Relaxed structures: P42/mnm IrO2(100) on P42/mnm ZnF2(100)

1 cell of IrO2(100) on 1 of ZnF2(100), with [001] along [001]; the film is strained by +4.8% and −0.9% in the plane and −2.9% along its normal. The learned potential PET-MAD placed the film on the substrate, for up to three pairs of terminations. DFT then relaxed up to 6 Å on each side of the interface, with the rest of the substrate held and the rest of the film rigid, and the same atoms of each slab alone.

The interface (16 F, 6 Ir, 12 O and 8 Zn atoms), relaxed in r2SCAN+rVV10:
42
Lattice="3.132 0 0 0 4.683 0 0 0 44.8" pbc="T T F"
F 3.129 1.725 6.625
Zn 1.564 2.306 7.598
F 3.131 3.37 8.475
F 1.568 0.973 9.088
Zn 0.001 0.006 9.973
F 1.568 3.748 10.877
F 0 1.41 11.411
Zn 1.566 2.341 12.318
F 0 3.265 13.241
F 1.566 0.924 13.736
Zn 0 0 14.659
F 1.566 3.76 15.583
F 0 1.418 16.077
Zn 1.566 2.341 17.001
F 0 3.265 17.924
F 1.566 0.924 18.419
Zn 0 0 19.342
F 1.566 3.776 20.277
F 3.132 1.444 20.733
Zn 1.566 2.338 21.68
F 3.131 3.231 22.63
F 1.565 0.845 23.02
Zn 3.131 0.009 24.003
F 1.565 3.61 24.903
O 3.131 1.317 25.43
Ir 1.565 2.139 26.322
O 3.131 3.031 27.149
O 1.565 0.686 27.595
Ir 3.131 4.489 28.448
O 1.564 3.616 29.302
O 0 1.271 29.762
Ir 1.566 2.158 30.614
O 3.131 3.069 31.433
O 1.567 0.725 31.963
Ir 0.001 4.491 32.784
O 1.566 3.608 33.66
O 3.132 1.278 34.085
Ir 1.566 2.147 34.962
O 3.131 2.953 35.91
O 1.563 0.696 36.258
Ir 3.13 4.46 37.106
O 1.565 3.939 38.126

The slab of P42/mnm ZnF2(100) alone (16 F and 8 Zn atoms), relaxed in r2SCAN+rVV10:
24
Lattice="3.132 0 0 0 4.683 0 0 0 32" pbc="T T F"
F 3.129 1.725 6.792
Zn 1.564 2.306 7.766
F 3.131 3.37 8.642
F 1.568 0.973 9.256
Zn 0.001 0.006 10.141
F 1.568 3.748 11.044
F 0 1.41 11.579
Zn 1.566 2.341 12.485
F 0 3.265 13.409
F 1.566 0.924 13.903
Zn 0 0 14.827
F 1.566 3.76 15.75
F 0 1.418 16.245
Zn 1.566 2.341 17.168
F 0 3.265 18.092
F 1.566 0.924 18.586
Zn 0 0 19.51
F 1.566 3.747 20.414
F 0 1.401 20.948
Zn 1.566 2.344 21.848
F 0 3.322 22.727
F 1.566 1.045 23.357
Zn 0 4.64 24.215
F 1.566 4.066 25.19

The strained slab of P42/mnm IrO2(100) alone (6 Ir and 12 O atoms), relaxed in r2SCAN+rVV10:
18
Lattice="3.132 0 0 0 4.683 0 0 0 25.92" pbc="T T F"
O 3.131 1.458 6.635
Ir 1.565 2.138 7.575
O 3.131 3.054 8.399
O 1.565 0.607 8.762
Ir 3.131 4.493 9.71
O 1.565 3.639 10.592
O 3.131 1.3 11.004
Ir 1.565 2.17 11.879
O 3.131 3.078 12.698
O 1.567 0.734 13.228
Ir 0 4.5 14.049
O 1.566 3.617 14.925
O 3.131 1.287 15.35
Ir 1.565 2.156 16.228
O 3.131 2.962 17.175
O 1.563 0.705 17.524
Ir 3.13 4.469 18.371
O 1.564 3.948 19.391
